Relaxed structures from a DFT study of Si on Hf's site in a stack of monoclinic HfO2(010) between W(110) electrodes with 5.6 more O per nm²

They can include metastable forms and reference structures, such as a clean host or a free molecule. Learned potentials proposed many of the starting structures, and made any amorphous part.

A periodic cell (Hf55O124SiW75), relaxed in r2SCAN:
255
Lattice="10.59 0 0 -1.6816 10.0883 0 -0.566 0.2273 30.3975" pbc="T T T"
W 2.463 0.928 0.041
W 5.627 6.916 0.005
W 10.411 0.12 0.124
W 2.611 3.553 0.057
W 0.205 5.542 0.084
W 3.008 8.868 0.075
W 6.333 0.511 2.149
W 4.382 7.916 2.149
W 9.035 1.183 2.211
W 3.9 2.526 2.225
W 6.588 3.198 2.171
W 9.286 3.863 2.202
W 1.391 4.537 2.241
W 4.121 5.217 2.196
W 6.82 5.888 2.168
W -1.08 6.572 2.195
W 1.625 7.225 2.245
W 7.087 8.581 2.184
W -0.791 9.257 2.241
W 1.93 9.917 2.195
W 1.155 1.865 2.259
W 5.09 1.525 4.404
W 7.793 2.188 4.438
W -0.106 2.869 4.444
W 2.639 3.542 4.439
W 5.353 4.205 4.432
W 2.895 6.231 4.409
W 5.593 6.892 4.414
W 8.3 7.57 4.439
W 0.421 8.247 4.437
W 3.15 8.929 4.423
W 5.857 9.586 4.423
W 10.245 0.173 4.457
W 2.363 0.853 4.453
W 8.05 4.884 4.451
W 0.155 5.551 4.466
W 1.138 1.86 6.645
W 1.361 4.534 6.614
W 1.649 7.271 6.63
W 4.367 7.903 6.648
W 1.941 9.949 6.636
W 6.31 0.5 6.685
W 9.032 1.189 6.695
W 3.846 2.536 6.656
W 6.55 3.206 6.689
W 9.259 3.864 6.729
W 4.113 5.203 6.659
W 6.816 5.874 6.68
W -1.095 6.559 6.732
W 7.069 8.574 6.685
W -0.821 9.253 6.715
W 2.723 6.173 8.748
W 10.288 0.177 8.816
W 5.083 1.509 8.841
W 2.558 3.505 8.812
W 0.169 5.586 8.809
W 5.512 6.92 8.802
W 0.573 8.334 8.791
W 5.806 9.612 8.838
W 2.307 0.875 8.857
W 7.764 2.143 8.888
W 3.134 8.883 8.931
W -0.024 2.9 8.983
W 5.207 4.255 8.954
W 7.916 4.854 8.954
W 8.194 7.538 9.037
O -0.77 4.513 10.245
O -0.406 7.134 10.154
O 4.838 8.335 10.218
O 3.803 3.511 10.44
O 8.24 8.993 10.545
O 7.882 0.748 10.628
O 7.715 3.445 10.577
O 5.094 5.637 10.595
O 7.778 6.245 10.711
O 1.913 8.716 10.656
O 5.08 1.039 10.83
O 2.372 6.141 10.804
O -0.207 1.877 10.899
O 2.273 1.114 11.069
Hf 6.647 2.04 11.66
Hf 6.07 7.147 11.655
Si 1.165 2.072 11.83
Hf 0.894 7.184 11.764
Hf 3.428 4.837 11.933
Hf 8.521 4.811 12.026
Hf 7.731 10.176 12.044
Hf 2.242 10.15 12.174
O 1.594 3.574 12.352
O 6.118 8.93 12.675
O 6.832 3.823 12.802
O -0.578 6.183 12.918
O 0.715 8.823 12.889
O 4.703 6.273 13.035
O 0.368 1.258 13.11
O 8.133 1.335 13.189
O 7.33 6.266 13.206
O 5.503 1.233 13.256
O 2.033 6.092 13.253
O 3.354 8.826 13.42
O 2.893 1.184 13.495
O 9.535 3.753 13.457
O 8.614 8.949 13.535
O 4.165 3.81 13.568
Hf 0.584 4.854 14.202
Hf 5.887 4.89 14.246
Hf 5.058 9.903 14.186
Hf -0.225 9.936 14.325
Hf 3.296 7.153 14.642
Hf 8.581 7.204 14.634
Hf 9.421 2.123 14.704
Hf 4.163 2.126 14.777
O 0.632 3.134 15.274
O 5.041 8.182 15.279
O 5.897 3.188 15.39
O -0.287 8.177 15.356
O 7.995 0.716 15.687
O -0.772 5.718 15.658
O 1.85 5.752 15.723
O 7.16 5.776 15.712
O 0.039 0.73 15.778
O 5.368 0.696 15.824
O 4.498 5.773 15.76
O 2.675 0.693 15.868
O 2.386 8.21 16.122
O 7.67 8.207 16.133
O 3.221 3.166 16.218
O 8.542 3.163 16.151
Hf 6.781 2.087 16.85
Hf 0.656 7.135 16.825
Hf 5.928 7.152 16.825
Hf 1.477 2.113 16.871
Hf 8.509 4.912 17.246
Hf 3.214 4.919 17.269
Hf 2.378 9.936 17.287
Hf 7.667 9.936 17.263
O 6.794 3.848 17.926
O 1.462 3.867 17.918
O 0.651 8.864 17.947
O 5.918 8.899 17.899
O -0.668 6.276 18.24
O 0.183 1.232 18.301
O 5.484 1.249 18.316
O 4.643 6.291 18.285
O 2.828 1.246 18.411
O 8.135 1.236 18.372
O 1.994 6.299 18.372
O 7.286 6.296 18.364
O 9.401 3.847 18.739
O 4.116 3.859 18.761
O 3.288 8.89 18.767
O 8.56 8.891 18.751
Hf 0.542 4.893 19.416
Hf 5.855 4.892 19.418
Hf -0.277 9.935 19.426
Hf 5.017 9.943 19.43
Hf 4.101 2.121 19.87
Hf 9.394 2.123 19.872
Hf 3.263 7.164 19.864
Hf 8.545 7.168 19.866
O 0.54 3.157 20.497
O 5.838 3.168 20.525
O -0.302 8.202 20.509
O 5.015 8.212 20.513
O 2.67 0.707 20.893
O 7.967 0.725 20.901
O -0.822 5.767 20.942
O 1.821 5.777 20.861
O 7.117 5.79 20.883
O 0.019 0.728 20.994
O 5.325 0.728 20.982
O 4.481 5.778 20.96
O 3.16 3.163 21.315
O 8.466 3.171 21.329
O 2.348 8.217 21.339
O 7.654 8.221 21.364
Hf 1.44 2.095 22.023
Hf 6.74 2.112 22.035
Hf 0.612 7.148 22.004
Hf 5.911 7.176 22.024
Hf 3.182 4.909 22.412
Hf 8.478 4.916 22.445
Hf 2.36 9.955 22.453
Hf 7.634 9.956 22.484
O 1.444 3.848 23.064
O 6.745 3.854 23.108
O 0.606 8.883 23.127
O 5.894 8.907 23.14
O 0.147 1.217 23.547
O 2.801 1.252 23.492
O 5.45 1.251 23.518
O -0.692 6.317 23.459
O 1.977 6.306 23.488
O 4.62 6.325 23.478
O 8.087 1.247 23.569
O 7.269 6.31 23.557
O 9.369 3.839 23.875
O 4.102 3.875 23.857
O 3.257 8.898 23.936
O 8.508 8.891 23.994
Hf 0.526 4.906 24.538
Hf 5.836 4.939 24.567
Hf -0.323 9.885 24.582
Hf 4.957 9.93 24.646
Hf 3.983 2.175 25.015
Hf 3.27 7.147 25.037
Hf 9.286 2.146 25.085
Hf 8.53 7.165 25.123
O 0.405 3.199 25.637
O 5.633 3.301 25.745
O 4.948 8.23 25.803
O -0.379 8.253 25.836
O 1.868 5.754 25.942
O 2.532 0.767 25.959
O 7.81 0.771 26.106
O -0.788 5.762 26.057
O 4.506 5.789 26.13
O 7.153 5.759 26.06
O 5.172 0.889 26.291
O 2.948 3.209 26.358
O 8.203 3.254 26.363
O 2.27 8.304 26.393
O -0.212 0.864 26.514
O 7.499 8.259 26.569
Hf 0.764 7.006 27.141
Hf 6.563 2.345 27.245
Hf 5.951 6.984 27.219
Hf 1.207 2.334 27.299
Hf 2.026 10.001 27.439
Hf 3.467 4.719 27.688
Hf 8.814 4.789 27.697
Hf 7.328 9.954 27.666
O -0.551 3.186 28.285
O 2.403 6.362 28.404
O 2.316 1.062 28.455
O 4.766 3.073 28.55
O 1.876 3.815 28.486
O -0.285 5.97 28.484
O 7.465 1.068 28.644
O 7.617 6.359 28.639
O 0.977 8.58 28.606
O 7.264 3.73 28.693
O 5.019 5.805 28.696
O 5.755 8.467 28.696
O -1.856 9.041 29.019
O 3.357 10.262 29.041
W 4.557 1.809 30.35
W -0.575 3.022 30.267
W 7.802 7.698 30.349
W -0.155 8.498 30.328
W 5.375 9.838 30.279
W 7.379 2.382 30.385
W 4.784 4.419 30.359
W 7.533 5.065 30.367
W 2.335 6.449 30.387

A periodic cell (Hf55O124SiW75), relaxed in r2SCAN:
255
Lattice="10.59 0 0 -1.6816 10.0883 0 -0.566 0.2273 30.3975" pbc="T T T"
W 2.536 0.916 0.05
W 5.702 6.898 0.009
W 10.483 0.103 0.131
W 2.689 3.538 0.073
W 0.285 5.531 0.093
W 3.083 8.853 0.077
W 6.423 0.494 2.147
W 9.126 1.167 2.223
W 3.989 2.51 2.235
W 6.681 3.18 2.173
W 9.38 3.849 2.22
W 4.212 5.2 2.201
W 6.912 5.871 2.176
W -0.984 6.551 2.213
W 4.47 7.897 2.155
W 7.18 8.561 2.188
W 2.018 9.895 2.208
W 1.243 1.847 2.269
W 1.48 4.521 2.256
W 1.718 7.202 2.258
W -0.698 9.236 2.253
W 5.196 1.501 4.404
W 7.899 2.173 4.441
W 2.735 3.521 4.443
W 5.456 4.188 4.431
W 2.993 6.206 4.433
W 5.701 6.874 4.424
W 3.255 8.906 4.429
W 5.954 9.565 4.438
W 10.351 0.153 4.457
W 2.465 0.825 4.455
W 0.003 2.855 4.46
W 8.166 4.863 4.462
W 0.266 5.534 4.501
W 8.412 7.547 4.451
W 0.532 8.219 4.456
W 1.249 1.851 6.643
W 3.955 2.495 6.63
W 4.221 5.177 6.644
W 2.07 9.907 6.648
W 6.423 0.476 6.696
W 9.146 1.184 6.688
W 6.677 3.184 6.671
W 1.474 4.511 6.689
W 6.933 5.869 6.67
W 1.789 7.229 6.697
W 4.466 7.873 6.693
W 7.18 8.56 6.675
W -0.7 9.219 6.698
W 9.371 3.868 6.76
W -0.971 6.532 6.774
W -0.173 0.154 8.762
W 5.189 1.576 8.821
W 2.733 3.428 8.823
W 5.359 4.185 8.831
W 2.946 6.103 8.85
W 5.622 6.907 8.786
W 0.685 8.303 8.792
W 5.939 9.581 8.826
W 2.405 0.816 8.858
W 7.913 2.12 8.908
W 0.399 5.514 8.949
W 8.04 4.843 8.973
W 8.275 7.545 9.027
W 0.108 2.804 9.118
W 3.214 8.952 9.066
O -0.451 7.199 10.102
O 4.979 8.316 10.224
O -0.85 4.63 10.271
O 4.724 5.708 10.463
O 8.336 9.132 10.518
O 7.954 0.776 10.619
O 7.807 3.38 10.601
O 5.19 0.601 10.659
O 1.812 5.887 10.69
O 7.677 6.297 10.761
O 1.97 8.521 10.754
O 2.371 0.908 10.912
O 2.937 3.295 10.948
O 0.335 2.399 11.028
Hf 6.538 2.034 11.532
Hf 5.948 7.104 11.705
Si 1.806 2.339 11.792
Hf 0.677 7.236 11.823
Hf 8.429 4.795 12.043
Hf 3.177 4.993 12.034
Hf 2.166 10.111 12.111
Hf 7.606 10.089 12.119
O 6.647 3.84 12.679
O 6.023 8.874 12.697
O 1.522 3.777 12.796
O 0.627 8.929 12.902
O -0.693 6.184 12.977
O 4.603 6.314 13.038
O 5.271 1.286 13.127
O 7.905 1.31 13.177
O 2.585 1.499 13.18
O 7.218 6.222 13.242
O 1.954 6.285 13.222
O -0.038 1.153 13.252
O 3.262 8.87 13.449
O 8.54 8.781 13.464
O 9.34 3.798 13.55
O 4.054 3.902 13.556
Hf 0.501 4.82 14.214
Hf 5.795 4.881 14.227
Hf 4.902 9.964 14.185
Hf -0.458 9.975 14.274
Hf 9.291 2.092 14.677
Hf 4.008 2.182 14.687
Hf 8.487 7.146 14.676
Hf 3.212 7.204 14.678
O 0.454 3.137 15.343
O 5.766 3.172 15.334
O 4.949 8.232 15.29
O -0.406 8.209 15.351
O 2.605 0.748 15.668
O 7.889 0.716 15.687
O -0.881 5.746 15.74
O 1.756 5.772 15.695
O 7.052 5.763 15.73
O -0.055 0.713 15.843
O 5.25 0.729 15.75
O 4.409 5.799 15.754
O 2.279 8.229 16.127
O 7.572 8.211 16.14
O 3.112 3.192 16.176
O 8.409 3.164 16.178
Hf 6.683 2.114 16.829
Hf 0.536 7.152 16.811
Hf 5.84 7.164 16.818
Hf 1.379 2.119 16.852
Hf 2.286 9.96 17.248
Hf 3.121 4.932 17.26
Hf 8.416 4.903 17.26
Hf 7.571 9.94 17.281
O 1.378 3.871 17.91
O 6.673 3.858 17.918
O 0.547 8.91 17.9
O 5.827 8.902 17.909
O 0.103 1.255 18.326
O 5.394 1.255 18.284
O -0.747 6.297 18.275
O 4.553 6.304 18.281
O 8.041 1.249 18.376
O 2.753 1.259 18.35
O 1.906 6.315 18.354
O 7.198 6.305 18.373
O 4.028 3.872 18.747
O 3.192 8.915 18.74
O 9.317 3.86 18.759
O 8.479 8.903 18.763
Hf 0.471 4.905 19.415
Hf 5.773 4.912 19.419
Hf -0.353 9.948 19.418
Hf 4.935 9.962 19.423
Hf 4.031 2.132 19.847
Hf 3.189 7.181 19.843
Hf 9.328 2.126 19.87
Hf 8.483 7.168 19.861
O 0.475 3.17 20.503
O 5.768 3.176 20.514
O -0.358 8.215 20.5
O 4.939 8.229 20.507
O 1.763 5.792 20.85
O 2.612 0.728 20.863
O 7.905 0.731 20.901
O 7.056 5.796 20.884
O -0.037 0.738 21.004
O 5.26 0.744 20.97
O -0.878 5.781 20.956
O 4.416 5.797 20.951
O 3.106 3.176 21.305
O 8.409 3.18 21.335
O 2.288 8.235 21.33
O 7.6 8.23 21.367
Hf 1.391 2.108 22.015
Hf 6.688 2.125 22.023
Hf 0.56 7.165 21.998
Hf 5.858 7.195 22.013
Hf 3.138 4.918 22.407
Hf 8.432 4.924 22.448
Hf 2.316 9.963 22.451
Hf 7.59 9.962 22.489
O 1.404 3.86 23.061
O 6.701 3.862 23.107
O 0.563 8.901 23.125
O 5.852 8.918 23.141
O 2.766 1.268 23.484
O 5.416 1.26 23.514
O -0.728 6.33 23.47
O 1.942 6.321 23.478
O 4.585 6.332 23.474
O 0.113 1.231 23.554
O 8.05 1.26 23.573
O 7.231 6.322 23.555
O 4.071 3.886 23.855
O 9.335 3.852 23.882
O 3.227 8.912 23.933
O 8.477 8.904 24.002
Hf 0.499 4.92 24.537
Hf 5.809 4.952 24.566
Hf -0.352 9.902 24.595
Hf 4.934 9.946 24.654
Hf 3.977 2.18 25.002
Hf 3.252 7.155 25.027
Hf 9.275 2.151 25.079
Hf 8.516 7.166 25.116
O 0.393 3.212 25.64
O 5.631 3.306 25.749
O 4.94 8.235 25.798
O -0.386 8.259 25.837
O 1.85 5.771 25.927
O 2.542 0.775 25.954
O 7.137 5.769 26.05
O 7.822 0.768 26.11
O -0.801 5.773 26.071
O 4.492 5.8 26.132
O 5.182 0.891 26.28
O 2.952 3.222 26.356
O 8.208 3.257 26.381
O 2.268 8.312 26.394
O -0.19 0.86 26.497
O 7.502 8.262 26.577
Hf 0.77 7.014 27.14
Hf 5.953 6.994 27.211
Hf 1.23 2.341 27.287
Hf 6.571 2.344 27.251
Hf 2.039 10.008 27.442
Hf 3.503 4.708 27.699
Hf 8.85 4.776 27.714
Hf 7.363 9.957 27.669
O -0.51 3.172 28.296
O 2.442 6.351 28.402
O 2.316 1.05 28.451
O 1.924 3.79 28.505
O -0.229 5.938 28.492
O 7.505 1.066 28.645
O 4.809 3.053 28.553
O 7.67 6.35 28.649
O 1.022 8.573 28.614
O 7.302 3.718 28.718
O 5.072 5.785 28.694
O 5.784 8.462 28.7
O -1.801 9.035 29.019
O 3.392 10.259 29.028
W -0.511 3.002 30.283
W -0.082 8.484 30.341
W 5.46 9.821 30.288
W 4.627 1.782 30.36
W 7.467 2.367 30.385
W 4.852 4.404 30.359
W 7.604 5.057 30.383
W 2.407 6.433 30.386
W 7.883 7.682 30.358

A periodic cell (Hf55O124SiW75), relaxed in r2SCAN:
255
Lattice="10.59 0 0 -1.6816 10.0883 0 -0.566 0.2273 30.3975" pbc="T T T"
W 2.481 0.937 0.043
W 5.624 6.915 0.028
W 10.43 0.147 0.141
W 2.632 3.567 0.063
W 0.205 5.56 0.082
W 3.03 8.883 0.083
W 6.35 0.527 2.157
W 9.053 1.201 2.22
W 3.92 2.541 2.227
W 6.601 3.213 2.17
W 9.295 3.881 2.194
W 1.409 4.554 2.238
W 4.134 5.235 2.209
W 6.837 5.909 2.159
W -1.063 6.592 2.203
W 1.639 7.241 2.243
W 4.396 7.935 2.165
W 7.098 8.596 2.188
W -0.777 9.268 2.24
W 1.948 9.929 2.207
W 1.174 1.881 2.261
W 2.384 0.865 4.447
W 5.11 1.545 4.42
W 7.807 2.207 4.443
W -0.085 2.892 4.436
W 2.655 3.561 4.436
W 5.371 4.233 4.432
W 8.065 4.901 4.449
W 0.17 5.577 4.45
W 2.917 6.252 4.421
W 5.615 6.919 4.438
W 8.319 7.591 4.434
W 3.174 8.949 4.436
W 5.87 9.606 4.449
W 10.259 0.187 4.458
W 0.448 8.267 4.463
W 1.146 1.871 6.607
W 3.884 2.56 6.634
W 1.396 4.575 6.611
W 6.333 0.523 6.73
W 9.052 1.204 6.705
W 6.564 3.227 6.7
W 9.277 3.89 6.694
W 4.125 5.241 6.668
W 6.842 5.9 6.67
W -1.065 6.584 6.728
W 1.691 7.287 6.662
W 4.367 7.927 6.698
W 7.109 8.607 6.711
W -0.799 9.266 6.712
W 1.985 9.971 6.666
W 2.495 3.566 8.73
W 2.357 0.887 8.783
W 0.189 5.639 8.82
W 5.565 6.926 8.786
W 0.597 8.325 8.806
W 5.86 9.605 8.843
W 10.347 0.243 8.903
W 7.767 2.169 8.892
W -0.101 2.941 8.903
W 5.258 4.268 8.938
W 2.742 6.133 8.926
W 5.017 1.642 8.952
W 7.962 4.859 8.98
W 8.238 7.552 9.036
W 3.136 9.052 9.046
O -0.796 4.533 10.224
O -0.438 7.15 10.153
O 4.951 8.293 10.212
O 5.14 5.659 10.497
O 8.233 9.038 10.484
O 5.205 0.472 10.635
O 7.903 0.803 10.565
O 7.719 3.428 10.579
O 1.816 8.628 10.633
O 7.738 6.25 10.702
O -0.079 1.713 10.756
O 4.876 3.104 10.773
Si 1.508 2.371 10.919
O 2.573 6.217 10.929
O 2.417 0.995 10.952
Hf 6.515 2.057 11.601
Hf 3.56 4.602 11.724
Hf 6.02 7.11 11.749
Hf 0.906 7.095 11.797
Hf 9.4 0.116 12.076
O 1.79 3.507 12.067
Hf 8.489 4.789 12.051
Hf 2.182 10.053 12.165
O 6.099 8.911 12.665
O 6.834 3.787 12.822
O -0.628 6.15 12.912
O 0.697 8.744 12.891
O 4.675 6.189 12.994
O 5.398 1.192 13.146
O 8.027 1.311 13.163
O 7.29 6.224 13.215
O 0.095 1.149 13.275
O 1.947 6.048 13.309
O 9.537 3.732 13.432
O 3.338 8.757 13.386
O 8.604 8.808 13.429
O 2.836 1.107 13.464
O 4.137 3.769 13.535
Hf 5.845 4.837 14.248
Hf 4.998 9.895 14.156
Hf 0.51 4.87 14.276
Hf -0.323 9.952 14.265
Hf 9.402 2.064 14.648
Hf 3.249 7.1 14.623
Hf 8.549 7.196 14.633
Hf 4.08 2.092 14.734
O 5.013 8.153 15.241
O 0.606 3.117 15.273
O 5.839 3.141 15.37
O -0.346 8.179 15.365
O 7.96 0.685 15.665
O -0.808 5.707 15.666
O 4.457 5.745 15.745
O 7.117 5.75 15.716
O 0.012 0.707 15.842
O 2.631 0.684 15.849
O 5.326 0.666 15.763
O 1.808 5.736 15.771
O 8.504 3.146 16.149
O 2.355 8.191 16.103
O 7.622 8.199 16.12
O 3.185 3.149 16.204
Hf 6.76 2.072 16.813
Hf 0.617 7.149 16.824
Hf 5.888 7.141 16.798
Hf 1.438 2.091 16.863
Hf 8.465 4.877 17.241
Hf 3.175 4.897 17.264
Hf 2.346 9.928 17.253
Hf 7.634 9.925 17.263
O 1.436 3.847 17.928
O 6.753 3.827 17.916
O 0.632 8.861 17.948
O 5.879 8.881 17.891
O -0.7 6.266 18.24
O 0.157 1.23 18.334
O 5.455 1.233 18.283
O 4.608 6.279 18.273
O 2.805 1.232 18.405
O 8.106 1.221 18.369
O 1.961 6.29 18.384
O 7.25 6.28 18.363
O 8.54 8.878 18.745
O 4.091 3.848 18.761
O 9.37 3.839 18.75
O 3.258 8.884 18.755
Hf 0.518 4.887 19.408
Hf 5.829 4.885 19.403
Hf -0.297 9.931 19.423
Hf 4.989 9.935 19.409
Hf 3.24 7.158 19.847
Hf 8.524 7.153 19.849
Hf 4.081 2.11 19.854
Hf 9.376 2.109 19.863
O 0.516 3.154 20.508
O 5.823 3.159 20.515
O -0.323 8.196 20.508
O 4.992 8.21 20.509
O 2.653 0.701 20.895
O 7.949 0.714 20.897
O -0.841 5.764 20.944
O 1.801 5.769 20.867
O 7.097 5.78 20.881
O 0.006 0.719 21.005
O 5.307 0.722 20.975
O 4.463 5.775 20.955
O 3.147 3.156 21.312
O 8.45 3.162 21.333
O 2.331 8.212 21.337
O 7.635 8.214 21.358
Hf 1.427 2.095 22.015
Hf 6.727 2.107 22.017
Hf 0.596 7.148 21.993
Hf 5.894 7.174 22.007
Hf 3.169 4.906 22.402
Hf 8.463 4.911 22.431
Hf 2.35 9.949 22.445
Hf 7.622 9.948 22.475
O 1.438 3.844 23.069
O 6.734 3.847 23.105
O 0.602 8.879 23.131
O 5.888 8.896 23.15
O 2.796 1.247 23.495
O 5.445 1.246 23.52
O -0.702 6.32 23.463
O 1.97 6.305 23.492
O 4.611 6.327 23.479
O 0.14 1.22 23.554
O 8.08 1.242 23.565
O 7.261 6.305 23.553
O 9.364 3.845 23.873
O 4.099 3.875 23.854
O 3.258 8.896 23.937
O 8.509 8.891 23.989
Hf 0.525 4.914 24.529
Hf 5.831 4.937 24.552
Hf -0.324 9.89 24.578
Hf 4.957 9.93 24.638
Hf 3.989 2.174 25.004
Hf 3.267 7.147 25.033
Hf 9.289 2.152 25.063
Hf 8.533 7.161 25.105
O 0.403 3.21 25.636
O 5.641 3.303 25.746
O 4.938 8.243 25.842
O -0.383 8.258 25.839
O 1.868 5.76 25.945
O 2.534 0.776 25.963
O 7.819 0.774 26.099
O -0.789 5.765 26.06
O 4.509 5.793 26.129
O 7.147 5.767 26.053
O 5.176 0.895 26.297
O 2.959 3.22 26.354
O 8.211 3.251 26.366
O 2.264 8.312 26.392
O -0.194 0.87 26.501
O 7.495 8.269 26.561
Hf 0.764 7.014 27.137
Hf 6.57 2.344 27.242
Hf 5.963 6.977 27.206
Hf 1.233 2.345 27.279
Hf 2.031 10.006 27.439
Hf 7.357 9.97 27.634
Hf 3.474 4.73 27.688
Hf 8.839 4.774 27.695
O -0.53 3.179 28.289
O 2.407 6.369 28.409
O 2.316 1.066 28.458
O 1.893 3.811 28.489
O -0.267 5.967 28.487
O 7.495 1.058 28.638
O 4.776 3.079 28.557
O 7.656 6.352 28.619
O 0.987 8.586 28.614
O 7.275 3.733 28.698
O 5.033 5.816 28.695
O 5.917 8.418 28.809
O -1.842 9.082 29.003
O 3.382 10.262 29.038
W 4.571 1.813 30.349
W -0.553 3.035 30.273
W 7.776 7.722 30.279
W -0.152 8.512 30.326
W 5.383 9.863 30.302
W 7.4 2.39 30.382
W 4.794 4.426 30.358
W 7.553 5.083 30.361
W 2.349 6.463 30.392
